Relaxed structures from a DFT study of the hcp Ru(0001) / about 20 Å of melt-quenched TaN / hcp Ru(0001) junction

They can include metastable forms and reference structures, such as a clean host or a free molecule. Learned potentials proposed many of the starting structures, and made any amorphous part.

The stack (N63Ru120Ta63), relaxed in r2SCAN under constraints:
246
Lattice="9.3681 0 0 -4.6841 8.113 0 0 0 53" pbc="T T F"
Ru 3.123 0 6.5
Ru 7.807 0 6.5
Ru 0.781 1.352 6.5
Ru 5.465 1.352 6.5
Ru -1.561 2.704 6.5
Ru 3.123 2.704 6.5
Ru 0.781 4.057 6.5
Ru 5.465 4.057 6.5
Ru -1.561 5.409 6.5
Ru 3.123 5.409 6.5
Ru -3.903 6.761 6.5
Ru 0.781 6.761 6.5
Ru 0 0 8.631
Ru 4.684 0 8.631
Ru 2.342 1.352 8.631
Ru 7.026 1.352 8.631
Ru 0 2.704 8.631
Ru 4.684 2.704 8.631
Ru -2.342 4.057 8.631
Ru 2.342 4.057 8.631
Ru 0 5.409 8.631
Ru 4.684 5.409 8.631
Ru -2.342 6.761 8.631
Ru 2.342 6.761 8.631
Ru 3.114 2.701 10.746
Ru 0.758 4.05 10.746
Ru 5.479 4.053 10.748
Ru 3.111 0 10.761
Ru 7.809 0.014 10.757
Ru 0.763 1.347 10.772
Ru 5.477 1.347 10.761
Ru 7.801 2.699 10.774
Ru -1.573 5.415 10.762
Ru 3.125 5.413 10.757
Ru -3.901 6.784 10.759
Ru 0.777 6.755 10.756
Ru 4.675 0.003 12.844
Ru 4.68 2.701 12.828
Ru 2.298 4.06 12.826
Ru 4.726 5.417 12.827
Ru 2.324 1.348 12.893
Ru -0.007 2.69 12.919
Ru -2.331 4.053 12.931
Ru -0.015 5.384 12.865
Ru -2.361 6.775 12.942
Ru 2.363 6.783 12.877
Ru 9.35 0.005 12.954
Ru 7.04 1.364 12.962
Ru 3.101 2.751 14.908
Ru 3.19 5.341 14.857
Ru 0.775 6.719 14.88
Ru 3.098 0.073 15.043
Ru 5.375 1.336 15.011
Ru 5.424 4.026 14.98
Ru -1.517 5.504 15.023
Ru 5.48 6.732 15.042
Ru 0.84 1.233 15.141
Ru -1.547 2.761 15.127
Ru 0.774 4.108 15.053
Ru 3.077 8.065 15.112
Ta 2.145 5.7 17.031
N 2.297 7.781 17.146
Ta 6.771 1.728 17.211
Ta 3.805 2.452 17.231
Ta 6.509 4.872 17.169
Ta 0.254 2.41 17.258
N -1.362 6.301 17.301
Ta 0.123 7.728 17.338
N 0.824 4.299 17.48
Ta -2.737 8.027 17.689
N 5.304 6.367 17.862
N 5.646 3.053 18.302
N 2.098 1.962 18.467
Ta 3.877 7.583 18.461
N 8.271 1.535 18.624
Ta -0.496 5.187 18.865
N 2.927 5.765 19.009
N 5.383 0.255 19.317
Ta 4.795 4.765 19.313
Ta 2.036 3.911 19.378
N -2.478 4.931 19.39
Ta 3.797 1.397 19.806
N -0.019 3.41 19.886
Ta 7.199 2.907 19.966
Ta 0.526 1.361 20.083
Ta 1.422 6.746 20.097
N -2.269 8.032 20.076
N 3.547 3.437 20.657
N -0.37 5.951 20.879
Ta -2.568 6.174 21.086
N 8.05 1.345 21.346
N 4.813 5.503 21.254
Ta 4.023 7.442 21.621
Ta 5.197 3.397 21.943
Ta 0.006 3.949 21.873
N -2.143 4.181 21.879
N 1.219 2.223 22.022
N 4.395 1.253 22.065
N 2.056 7.015 22.055
Ta 2.399 0.626 22.174
Ta 2.855 4.856 22.528
Ta 6.493 1.073 22.581
Ta 0.167 6.691 22.77
N -1.951 6.8 23.082
N 3.996 6.145 23.625
N 5.863 2.676 23.86
N -0.473 3.456 23.9
Ta -1.939 4.924 23.908
Ta 1.054 2.036 24.183
Ta -3.699 7.204 24.2
N 2.846 3.581 24.275
N 0.602 8.085 24.331
Ta 4.047 1.624 24.463
Ta 2.575 7.368 24.487
Ta 0.93 4.782 24.733
N 8.942 0.539 24.795
Ta 4.761 4.6 25.006
Ta 7.615 2.162 25.117
N -0.579 5.837 25.746
N 6.717 4.175 25.832
N 4.882 6.317 26.144
N 0.121 2.438 26.182
N 3.865 1.4 26.493
N 2.386 7.339 26.464
Ta 0.277 7.747 26.495
N 6.444 1.575 26.579
Ta 2.181 2.625 26.607
N 1.662 4.603 26.672
Ta -2.394 6.113 26.681
Ta 0.235 0.209 26.844
Ta -0.257 4.266 27.31
N 4.141 4.016 27.379
Ta 3.125 5.781 27.483
Ta 6.027 3.245 27.709
N 1.601 1.073 28.049
N -1.226 7.245 28.101
Ta 7.255 0.701 28.227
N -1.327 2.837 28.375
Ta 3.624 1.179 28.578
N 6.271 5.18 28.573
N 4.233 7.384 28.606
N 0.18 4.609 29.227
Ta -3.132 7.087 29.298
Ta 0.506 2.355 29.354
N 2.519 5.612 29.457
Ta 0.376 6.759 29.457
N 2.577 2.892 29.642
Ta 4.207 4.222 29.662
Ta -1.743 4.278 30.029
N 7.933 1.125 30.201
N 4.309 0.64 30.446
Ta 5.984 1.895 30.466
N -1.562 6.28 30.657
Ta 3.123 7.244 30.683
N 1.27 0.704 30.82
N 4.954 6.048 30.896
Ta 1.508 4.487 30.95
N 1.243 6.574 31.422
Ta 2.851 1.921 31.58
N 7.198 3.178 31.831
Ta -0.394 1.836 31.889
N 3.325 3.996 31.885
Ta 5.389 4.292 32.165
Ta -3.525 7.362 32.316
Ta 4.892 0.049 32.361
Ta -0.681 5.55 32.481
N 3.895 7.94 32.515
N -2.674 5.609 33.213
N 3.05 0.525 33.274
N 1.012 4.802 33.338
Ta 6.815 2.479 33.836
Ta 2.816 4.103 33.912
N 6.207 0.488 33.961
N -0.414 2.11 33.986
N 4.86 3.357 34.02
N -3.724 7.523 34.404
Ta 1.533 1.473 34.621
Ta 8.382 0.095 34.744
N 3.306 5.953 34.737
Ta 1.339 6.658 34.667
Ta -1.674 6.919 34.674
Ta 4.375 1.497 34.877
Ta -0.283 4.051 34.905
Ta 5.301 5.341 34.9
N 7.098 3.765 35.402
N 1.726 3.489 35.638
Ru 2.771 5.152 36.73
Ru 7.392 2.376 36.898
Ru -2.007 5.159 36.86
Ru 0.245 6.495 36.899
Ru 2.677 2.383 37.017
Ru 0.297 1.046 37.14
Ru 5.055 3.759 37.143
Ru 2.675 7.835 37.136
Ru -1.952 7.91 37.056
Ru 5.056 1.077 37.207
Ru 5.036 6.515 37.207
Ru 0.401 3.769 37.263
Ru 1.893 1.095 39.217
Ru -0.485 2.424 39.226
Ru 4.23 2.43 39.232
Ru 6.58 3.781 39.217
Ru -0.461 5.146 39.217
Ru 4.208 5.116 39.159
Ru 1.871 6.447 39.186
Ru -2.756 6.482 39.185
Ru -0.462 7.817 39.239
Ru 6.61 1.078 39.255
Ru 1.95 3.801 39.29
Ru 4.217 7.842 39.269
Ru 5.01 1.077 41.345
Ru 7.353 2.442 41.341
Ru 5.014 3.794 41.349
Ru -2.013 5.137 41.326
Ru 2.68 5.147 41.349
Ru 0.327 6.484 41.341
Ru 5.015 6.479 41.343
Ru -2.019 7.84 41.34
Ru 2.66 7.824 41.347
Ru 0.326 1.083 41.351
Ru 2.672 2.426 41.355
Ru 0.332 3.786 41.364
Ru 1.892 1.077 43.474
Ru 6.576 1.077 43.474
Ru -0.45 2.429 43.474
Ru 4.234 2.429 43.474
Ru 1.892 3.782 43.474
Ru 6.576 3.782 43.474
Ru -0.45 5.134 43.474
Ru 4.234 5.134 43.474
Ru -2.792 6.486 43.474
Ru 1.892 6.486 43.474
Ru -0.45 7.838 43.474
Ru 4.234 7.838 43.474
Ru 0.331 1.077 45.605
Ru 5.015 1.077 45.605
Ru 2.673 2.429 45.605
Ru 7.357 2.429 45.605
Ru 0.331 3.782 45.605
Ru 5.015 3.782 45.605
Ru -2.011 5.134 45.605
Ru 2.673 5.134 45.605
Ru 0.331 6.486 45.605
Ru 5.015 6.486 45.605
Ru -2.011 7.838 45.605
Ru 2.673 7.838 45.605

The stack (N63Ru120Ta63), relaxed in r2SCAN under constraints:
246
Lattice="9.3681 0 0 -4.6841 8.113 0 0 0 53" pbc="T T F"
Ru 3.123 0 6.5
Ru 7.807 0 6.5
Ru 0.781 1.352 6.5
Ru 5.465 1.352 6.5
Ru -1.561 2.704 6.5
Ru 3.123 2.704 6.5
Ru 0.781 4.057 6.5
Ru 5.465 4.057 6.5
Ru -1.561 5.409 6.5
Ru 3.123 5.409 6.5
Ru -3.903 6.761 6.5
Ru 0.781 6.761 6.5
Ru 0 0 8.631
Ru 4.684 0 8.631
Ru 2.342 1.352 8.631
Ru 7.026 1.352 8.631
Ru 0 2.704 8.631
Ru 4.684 2.704 8.631
Ru -2.342 4.057 8.631
Ru 2.342 4.057 8.631
Ru 0 5.409 8.631
Ru 4.684 5.409 8.631
Ru -2.342 6.761 8.631
Ru 2.342 6.761 8.631
Ru 5.458 4.053 10.747
Ru 3.122 0.009 10.771
Ru 5.472 1.347 10.757
Ru 0.773 1.359 10.765
Ru -1.554 2.705 10.763
Ru 3.108 2.704 10.775
Ru 0.782 4.056 10.762
Ru -1.552 5.413 10.761
Ru 3.105 5.404 10.76
Ru -3.902 6.769 10.768
Ru 0.775 6.756 10.753
Ru 3.118 8.107 10.77
Ru 4.662 5.408 12.832
Ru -0.004 0.019 12.915
Ru 4.681 0.011 12.872
Ru 2.325 1.338 12.911
Ru 7.043 1.361 12.878
Ru 0.016 2.716 12.9
Ru 4.683 2.682 12.855
Ru -2.356 4.083 12.858
Ru 2.324 4.053 12.936
Ru 0.001 5.389 12.902
Ru -2.311 6.756 12.855
Ru 2.302 6.764 12.881
Ru -1.548 2.773 14.931
Ru 5.371 4.072 14.912
Ru 3.208 2.674 14.977
Ru -1.532 5.373 15.037
Ru 3.133 5.465 15.012
Ru 5.49 6.699 14.969
Ru 0.701 6.767 14.965
Ru 3.138 0.086 15.114
Ru 0.707 1.343 15.11
Ru 5.508 1.342 15.069
Ru 3.101 8.051 15.058
Ru 0.788 4.06 15.171
N -3.158 8.039 16.314
Ta 7.673 1.496 17.146
Ta 6.313 4.31 17.204
Ta 3.037 3.926 17.289
N 1.02 4.443 17.337
Ta 4.476 7.04 17.307
Ta 4.58 1.478 17.394
Ta 1.651 6.581 17.359
N 2.501 2.105 18.05
N -1.432 3.457 18.05
N -0.421 7.642 18.087
N 4.886 3.374 18.248
Ta -0.667 5.49 18.19
Ta 2.208 0.13 18.263
N 3.443 5.665 18.342
N -2.947 6.06 18.335
N -0.038 0.67 18.389
Ta 0.502 2.724 18.517
N 6.281 1.265 18.77
N 1.07 6.035 19.34
Ta 7.879 0.786 19.999
Ta 0.527 7.937 19.964
Ta 5.72 2.887 20.096
Ta 2.976 5.853 20.254
N -2.61 8.1 20.289
Ta -2.96 5.994 20.444
N 0.063 2.316 20.474
N 4.677 4.653 20.841
N 4.368 1.72 20.948
Ta 0.012 4.974 20.893
N -2.069 4.31 21.087
N 1.999 4.274 21.138
N 3.938 7.37 21.362
Ta 0.795 0.673 21.737
N 0.605 6.765 21.772
Ta 3.475 3.32 21.893
Ta -1.357 2.66 22.115
Ta -1.148 8.107 22.105
N -2.983 6.923 22.497
Ta 2.133 7.981 22.551
N 2.253 1.575 22.965
N -0.234 4.332 22.987
Ta -2.321 5.121 23.239
N 6.575 3.051 23.393
Ta 4.472 6.82 23.529
N 5.091 0.494 23.578
Ta 1.038 3.004 23.832
N 8.216 0.647 23.933
N 2.435 6.245 23.936
Ta 0.358 6.286 23.91
N 5.225 5.07 24.17
Ta 3.584 1.514 24.708
Ta 3.386 4.446 24.748
Ta 6.502 1.697 24.813
N -1.55 6.012 24.913
N 0.079 2.464 25.563
Ta 0.108 0.351 25.813
N 6.814 3.353 26.024
Ta 6.018 5.643 26.039
Ta -0.63 4.433 26.076
N 2.248 0.753 26.155
N 4.941 1.219 26.303
Ta 2.094 6.493 26.296
Ta -0.762 7.311 26.413
N 7.496 0.288 26.674
Ta 1.827 2.82 26.731
N 3.001 4.571 26.811
Ta 4.762 3.221 27.042
Ta -1.301 2.26 27.399
N -4.021 7.093 27.433
N -1.737 5.569 27.472
N 0.169 3.696 27.887
Ta 5.818 0.526 28.09
Ta 2.095 0.237 28.363
N 3.001 2.309 28.364
N 6.231 2.625 28.539
N 1.964 6.755 28.564
N -0.596 7.74 28.577
Ta 0.147 5.694 28.697
Ta 3.086 5.053 28.827
Ta 3.775 7.851 28.771
Ta 6.063 5.201 28.873
Ta 0.914 2.496 29.421
N 4.443 6.145 29.888
Ta 4.309 2.751 30
N -2.437 6.831 29.995
Ta 7.27 2.119 30.328
N 8.202 0.337 30.747
N 5.914 4.057 30.678
N -0.492 3.348 30.785
N 0.185 5.915 30.752
Ta -0.698 7.878 30.762
Ta -3.842 7.791 31.112
Ta 1.739 4.409 31.205
Ta -1.8 5.167 31.172
N 3.631 3.245 31.979
Ta 4.562 5.124 32.111
N 2.516 0.202 32.241
N 2.575 5.93 32.173
N 0.786 8.039 32.329
N 7.181 2.068 32.537
Ta 5.191 1.815 32.567
Ta 2.936 7.868 32.672
Ta 2.263 2.041 32.829
Ta -0.314 3.019 32.805
Ta 0.446 6.124 32.91
N 4.889 7.082 33.05
N -1.227 4.916 33.299
Ta -2.389 6.738 33.536
Ta 6.471 3.848 34.158
N 4.439 4.77 34.161
N 5.159 2.046 34.633
N -0.43 7.025 34.623
N 2.895 8.011 34.742
N 2.523 2.384 34.793
N -1.054 2.911 34.871
Ta 4.598 6.613 35.238
N -2.847 5.631 35.329
N 1.403 0.097 35.363
Ta 3.512 0.642 35.535
Ta 0.665 2.016 35.573
Ta 3.913 3.562 35.64
Ta -0.895 5.072 35.601
Ta 1.46 6.8 35.635
Ta 6.911 1.568 35.779
N 2.999 5.545 36.276
Ru 6.074 5.561 37.427
Ru 1.289 0.128 37.64
Ru 5.926 0.181 37.784
Ru 5.937 2.913 37.818
Ru 1.222 5.476 37.81
Ru 3.704 6.913 37.817
Ru 3.667 1.546 37.89
Ru 8.39 1.522 37.916
Ru 1.297 2.878 37.887
Ru -1.021 6.926 37.851
Ru -1.011 4.18 37.961
Ru 3.623 4.292 37.992
Ru 9.133 0.142 39.941
Ru 2.078 1.495 39.939
Ru -2.615 6.909 39.895
Ru 4.424 0.173 39.968
Ru 6.755 1.53 39.954
Ru -0.242 2.858 40.03
Ru 4.447 2.883 40.008
Ru 6.747 4.242 39.961
Ru -0.249 5.587 39.96
Ru 4.458 5.616 39.997
Ru 2.089 6.924 39.96
Ru 2.073 4.22 40.063
Ru 1.303 0.156 42.083
Ru 5.988 0.168 42.087
Ru 3.642 1.523 42.099
Ru 8.323 1.504 42.1
Ru 1.31 2.855 42.112
Ru 5.994 2.874 42.105
Ru -1.049 4.226 42.1
Ru 3.653 4.234 42.109
Ru 1.297 5.588 42.096
Ru 6.005 5.586 42.086
Ru -1.052 6.934 42.088
Ru 3.644 6.941 42.101
Ru 4.422 0.17 44.226
Ru 9.106 0.17 44.226
Ru 2.08 1.522 44.226
Ru 6.764 1.522 44.226
Ru -0.262 2.874 44.226
Ru 4.422 2.874 44.226
Ru 2.08 4.226 44.226
Ru 6.764 4.226 44.226
Ru -0.262 5.578 44.226
Ru 4.422 5.578 44.226
Ru -2.604 6.93 44.226
Ru 2.08 6.93 44.226
Ru 1.299 0.17 46.357
Ru 5.983 0.17 46.357
Ru 3.641 1.522 46.357
Ru 8.325 1.522 46.357
Ru 1.299 2.874 46.357
Ru 5.983 2.874 46.357
Ru -1.043 4.226 46.357
Ru 3.641 4.226 46.357
Ru 1.299 5.578 46.357
Ru 5.983 5.578 46.357
Ru -1.043 6.93 46.357
Ru 3.641 6.93 46.357

The stack (N63Ru120Ta63), relaxed in r2SCAN under constraints:
246
Lattice="9.3681 0 0 -4.6841 8.113 0 0 0 53" pbc="T T F"
Ru 3.123 0 6.5
Ru 7.807 0 6.5
Ru 0.781 1.352 6.5
Ru 5.465 1.352 6.5
Ru -1.561 2.704 6.5
Ru 3.123 2.704 6.5
Ru 0.781 4.057 6.5
Ru 5.465 4.057 6.5
Ru -1.561 5.409 6.5
Ru 3.123 5.409 6.5
Ru -3.903 6.761 6.5
Ru 0.781 6.761 6.5
Ru 0 0 8.631
Ru 4.684 0 8.631
Ru 2.342 1.352 8.631
Ru 7.026 1.352 8.631
Ru 0 2.704 8.631
Ru 4.684 2.704 8.631
Ru -2.342 4.057 8.631
Ru 2.342 4.057 8.631
Ru 0 5.409 8.631
Ru 4.684 5.409 8.631
Ru -2.342 6.761 8.631
Ru 2.342 6.761 8.631
Ru 3.139 2.699 10.745
Ru 0.771 4.056 10.744
Ru 5.453 6.762 10.745
Ru 3.129 0 10.766
Ru 7.803 0.012 10.769
Ru 0.769 1.357 10.753
Ru 5.465 1.36 10.752
Ru 7.796 2.702 10.78
Ru 5.466 4.049 10.775
Ru -1.574 5.402 10.764
Ru 3.123 5.415 10.752
Ru 0.768 6.774 10.765
Ru 2.333 1.368 12.824
Ru 2.372 4.04 12.826
Ru 0.012 0.015 12.908
Ru 4.683 0.021 12.945
Ru 7.031 1.347 12.935
Ru -0.023 2.696 12.903
Ru 4.673 2.712 12.947
Ru 7.025 4.043 12.94
Ru -0.022 5.43 12.881
Ru 4.679 5.41 12.873
Ru -2.348 6.763 12.882
Ru 2.335 6.757 12.863
Ru 0.81 4.11 14.868
Ru 0.741 1.354 15.02
Ru 3.099 5.399 14.967
Ru -1.513 5.454 14.96
Ru 0.777 6.741 15.044
Ru 5.425 6.758 14.956
Ru 3.15 8.049 14.975
Ru -1.572 8.069 15.008
Ru 5.451 1.371 15.055
Ru -1.549 2.759 15.131
Ru 3.142 2.783 15.065
Ru 5.488 4.194 15.055
N 2.389 1.361 16.211
N 5.577 4.964 17.003
N 5.274 1.382 17.119
Ta -0.183 4.19 17.187
Ta 7.284 0.934 17.253
N 7.643 2.917 17.344
Ta -0.274 7.721 17.336
Ta 4.511 3.345 17.403
Ta 2.462 6.114 17.386
Ta 1.147 0.903 17.731
N 1.118 2.995 17.865
N 4.115 7.591 17.938
N 0.536 5.863 18.14
N -2.239 7.323 18.322
Ta 5.463 6.156 18.53
N 3.272 4.525 18.665
N 5.363 2.881 19.257
Ta 7.389 3.246 19.357
N 7.353 1.147 19.499
Ta -0.885 5.977 19.642
N -0.133 8.035 19.562
Ta 1.795 3.321 19.688
N 0.76 1.33 19.756
Ta 2.878 7.378 19.853
N -2.748 5.034 20.016
Ta 2.676 0.518 20.101
N -0.02 3.996 20.502
Ta 5.475 1.43 20.647
Ta 4.457 4.194 20.573
N 4.514 6.439 20.558
N 3.418 2.299 20.667
Ta -0.449 1.847 21.273
N 7.013 2.534 21.565
N 2.618 4.422 21.581
N 1.833 7.046 21.557
Ta -2.91 6.339 21.708
N -0.909 6.307 21.734
N 2.129 0.281 22.08
Ta 0.811 5.356 22.141
N 5.271 4.804 22.47
N 8.485 0.161 22.629
Ta 2.728 2.347 22.625
Ta 3.601 6.162 22.594
N 4.852 1.078 22.706
N 0.642 2.487 22.945
Ta 5.689 2.981 23.202
Ta 6.56 0.211 23.458
Ta -0.968 7.487 23.528
Ta 0.795 0.423 23.702
N -0.057 5.433 24.021
N 7.248 1.96 24.197
Ta -0.687 3.412 24.186
Ta 5.93 5.592 24.402
N 2.702 1.186 24.453
N 3.907 5.995 24.631
Ta 1.877 5.512 24.982
N 5.231 3.595 25.201
Ta 3.432 2.709 25.64
N 0.304 0.433 25.714
Ta -0.923 5.726 25.915
Ta 8.06 1.572 26.093
Ta -2.35 8.087 26.188
N -1.299 3.698 26.303
Ta 1.158 7.742 26.297
Ta 4.206 6.908 26.43
N 2.648 4.34 26.533
N -3.129 6.04 26.506
Ta 0.696 3.483 27.049
Ta 6.029 3.607 26.98
N 6.233 1.554 27.184
N 2.27 1.805 27.25
N -0.674 7.391 27.299
Ta 4.229 1.323 28.038
N -0.338 1.926 28.089
Ta 2.781 5.258 28.289
N 4.89 4.511 28.387
N 3.98 6.964 28.575
Ta 7.53 0.625 28.669
Ta -3.288 6.236 28.691
Ta -0.001 6.163 28.764
N -1.691 4.924 28.907
N 1.094 4.31 28.977
Ta 1.364 1.15 29.146
N 3.096 2.262 29.708
Ta -0.674 3.299 29.796
N 5.441 1.297 29.853
Ta 4.893 3.442 30.068
N -0.517 1.034 30.523
N -2.916 7.525 30.464
N -0.2 6.822 30.611
Ta 4.211 7.092 30.744
Ta 3.611 0.589 30.911
Ta 2.157 3.741 30.892
N 6.807 3.544 31.043
Ta -1.86 5.581 31.075
Ta 6.876 1.499 31.196
N 2.539 5.781 31.385
N 0.033 4.242 31.58
N 4.106 3.737 32.033
Ta 0.834 6.32 32.32
N 1.958 8.002 32.464
N 4.617 6.839 32.707
Ta -2.796 7.5 33.025
Ta 6.019 3.714 33.061
N -2.181 5.501 33.146
Ta 2.897 2.163 33.295
Ta 3.3 5.14 33.337
N 0.86 1.298 33.449
N 7.55 2.244 33.367
Ta 0.215 3.261 33.377
Ta 8.325 0.273 33.595
Ta 5.467 0.996 33.733
N 1.199 5.249 34.025
N 5.015 4.884 34.551
N -2.976 7.348 35.08
Ta -2.326 5.408 35.426
N -0.074 3.064 35.528
Ta 1.464 6.862 35.495
Ta 3.6 0.086 35.632
N 2.753 2.049 35.599
Ta 7.384 2.325 35.622
Ta 4.511 3.195 35.616
Ta 1.78 3.937 35.634
Ta 0.86 1.116 35.697
Ta 4.392 6.513 35.759
N -0.527 6.173 35.978
Ru 0.607 5.512 37.689
Ru 5.312 0.115 37.848
Ru 2.899 1.491 37.788
Ru 0.488 2.812 37.806
Ru 5.377 2.763 37.944
Ru -1.823 4.123 37.892
Ru 3.014 4.182 37.921
Ru 5.344 5.48 37.889
Ru -1.713 6.772 37.905
Ru 2.928 6.867 37.906
Ru 7.622 1.357 37.959
Ru -4.149 8.104 37.981
Ru 3.719 0.089 39.964
Ru 1.373 1.437 39.969
Ru -0.958 2.768 40.023
Ru 3.721 2.777 39.99
Ru 1.38 4.124 39.957
Ru 6.073 4.112 40.046
Ru -0.948 5.456 40.01
Ru -3.273 6.821 40.024
Ru 1.346 6.812 39.995
Ru 8.41 0.051 40.083
Ru 6.059 1.401 40.06
Ru 3.71 5.478 40.051
Ru 5.267 0.057 42.143
Ru 2.934 1.417 42.128
Ru 7.625 1.42 42.149
Ru 0.603 2.771 42.139
Ru 5.274 2.766 42.148
Ru -1.738 4.12 42.144
Ru 2.929 4.116 42.147
Ru 0.597 5.466 42.129
Ru 5.277 5.471 42.137
Ru -1.732 6.83 42.138
Ru 2.921 6.816 42.141
Ru 0.614 0.071 42.151
Ru 3.715 0.065 44.269
Ru 8.399 0.065 44.269
Ru 1.373 1.417 44.269
Ru 6.057 1.417 44.269
Ru -0.969 2.769 44.269
Ru 3.715 2.769 44.269
Ru 1.373 4.121 44.269
Ru 6.057 4.121 44.269
Ru -0.969 5.473 44.269
Ru 3.715 5.473 44.269
Ru -3.311 6.825 44.269
Ru 1.373 6.825 44.269
Ru 0.593 0.065 46.4
Ru 5.277 0.065 46.4
Ru 2.935 1.417 46.4
Ru 7.619 1.417 46.4
Ru 0.593 2.769 46.4
Ru 5.277 2.769 46.4
Ru -1.749 4.121 46.4
Ru 2.935 4.121 46.4
Ru 0.593 5.473 46.4
Ru 5.277 5.473 46.4
Ru -1.749 6.825 46.4
Ru 2.935 6.825 46.4

One of the parted halves (N55Ru60Ta54), relaxed in r2SCAN with the first 24 atoms held:
169
Lattice="9.3681 0 0 -4.6841 8.113 0 0 0 53" pbc="T T F"
Ru 3.123 0 6.5
Ru 7.807 0 6.5
Ru 0.781 1.352 6.5
Ru 5.465 1.352 6.5
Ru -1.561 2.704 6.5
Ru 3.123 2.704 6.5
Ru 0.781 4.057 6.5
Ru 5.465 4.057 6.5
Ru -1.561 5.409 6.5
Ru 3.123 5.409 6.5
Ru -3.903 6.761 6.5
Ru 0.781 6.761 6.5
Ru 0 0 8.631
Ru 4.684 0 8.631
Ru 2.342 1.352 8.631
Ru 7.026 1.352 8.631
Ru 0 2.704 8.631
Ru 4.684 2.704 8.631
Ru -2.342 4.057 8.631
Ru 2.342 4.057 8.631
Ru 0 5.409 8.631
Ru 4.684 5.409 8.631
Ru -2.342 6.761 8.631
Ru 2.342 6.761 8.631
Ru 3.115 2.701 10.747
Ru 0.758 4.05 10.746
Ru 5.479 4.053 10.749
Ru 3.112 0 10.761
Ru 7.81 0.016 10.757
Ru 0.764 1.348 10.773
Ru 5.477 1.347 10.762
Ru 7.801 2.699 10.776
Ru -1.573 5.415 10.762
Ru 3.126 5.414 10.757
Ru -3.9 6.784 10.759
Ru 0.777 6.756 10.758
Ru 4.675 0.003 12.847
Ru 4.68 2.701 12.83
Ru 2.299 4.06 12.825
Ru 4.726 5.417 12.827
Ru 9.353 0.005 12.947
Ru 2.326 1.351 12.895
Ru -0.008 2.69 12.922
Ru -2.332 4.053 12.933
Ru -0.017 5.382 12.866
Ru -2.36 6.774 12.944
Ru 2.366 6.784 12.874
Ru 7.04 1.366 12.966
Ru 3.102 2.756 14.921
Ru 3.184 5.345 14.855
Ru 0.787 6.709 14.878
Ru 3.094 0.07 15.039
Ru 5.376 1.339 15.013
Ru 5.423 4.027 14.981
Ru 0.775 4.104 15.043
Ru -1.515 5.509 15.033
Ru -3.888 6.733 15.036
Ru 0.84 1.233 15.138
Ru -1.551 2.758 15.136
Ru 3.079 8.069 15.109
Ta 2.157 5.674 17.045
N 2.302 7.766 17.123
Ta 6.759 1.718 17.231
Ta 3.79 2.446 17.243
Ta 6.495 4.868 17.168
Ta 0.254 2.406 17.256
N -1.371 6.289 17.287
Ta 0.117 7.716 17.301
N 0.836 4.286 17.515
Ta -2.736 8.039 17.725
N 5.3 6.38 17.88
N 5.632 3.049 18.317
N 2.096 1.982 18.493
Ta 3.863 7.591 18.457
N 8.265 1.547 18.625
Ta -0.502 5.184 18.852
N 2.92 5.772 19.034
N 5.425 0.279 19.237
Ta 4.788 4.77 19.301
Ta 2.042 3.901 19.44
N -2.484 4.933 19.386
Ta 3.821 1.359 19.842
N -0.054 3.431 19.921
Ta 7.18 2.909 19.98
N -2.308 8.037 20.033
Ta 0.499 1.389 20.082
Ta 1.392 6.759 20.068
N 3.592 3.395 20.722
N -0.407 5.982 20.851
Ta -2.567 6.196 21.069
N 4.817 5.583 21.214
N 7.969 1.35 21.33
Ta 3.97 7.484 21.625
N 4.365 0.798 21.938
Ta -0.036 4.015 21.907
N -2.174 4.223 21.913
N 1.121 2.25 22.04
Ta 5.22 3.631 22.005
N 2.01 7.033 22.025
Ta 2.319 0.608 22.158
Ta 6.37 1.052 22.518
Ta 2.647 4.986 22.627
Ta 0.103 6.781 22.729
N -2.017 6.863 23.086
N 3.899 6.243 23.616
N 5.56 2.619 23.807
N -0.545 3.486 23.917
Ta -1.851 5.085 23.995
Ta 1.051 2.09 24.121
Ta -3.762 7.253 24.152
N 0.563 8.041 24.426
Ta 3.943 1.525 24.547
N 2.765 3.442 24.47
Ta 2.551 7.419 24.7
N 8.861 0.666 24.805
Ta 7.428 2.296 24.921
Ta 4.654 4.571 24.898
Ta 0.997 4.689 24.891
N 6.585 4.19 25.683
N -0.658 5.773 25.858
N 4.842 6.43 26.008
N 0.442 2.68 26.131
N 3.925 1.386 26.524
Ta 0.118 7.608 26.511
N 6.786 1.602 26.587
Ta 0.409 0.364 26.742
N 2.146 7.323 26.695
Ta -2.523 6.078 26.755
N 4.164 3.983 26.945
N 1.699 4.795 26.934
Ta 2.369 2.867 27.04
Ta -0.261 4.228 27.353
Ta 3.415 5.861 27.41
Ta 6.101 3.296 27.565
N 1.69 1.112 28.125
N -1.265 7.21 28.114
Ta 7.073 0.585 28.322
N 4.237 7.651 28.324
N -1.312 2.702 28.452
N 5.818 5.359 28.548
Ta 3.848 1.168 28.619
N 2.662 3.103 29.306
N 0.119 4.648 29.286
Ta -3.228 7.342 29.273
Ta 0.536 2.447 29.404
N 2.325 6.241 29.674
Ta 0.165 6.865 29.724
Ta 4.205 4.617 29.783
Ta -2.015 4.339 29.859
N 7.743 0.971 30.383
N 4.097 0.632 30.599
N -1.766 6.351 30.553
N 1.186 0.889 30.738
Ta 5.882 1.844 30.739
Ta 1.403 4.657 30.941
N 4.774 6.358 30.984
Ta 2.853 2.153 31.422
Ta 2.752 7.37 31.389
Ta -0.711 2.051 31.814
N 3.228 4.154 31.816
N 7.081 3.363 31.86
N 0.834 6.391 31.986
Ta 5.325 4.454 32.119
Ta -1.181 5.47 32.23
Ta -3.537 7.672 32.3
Ta 4.564 0.072 32.415
N 8.779 0.26 32.821
N 2.745 0.789 32.947
N -2.929 5.848 33.124
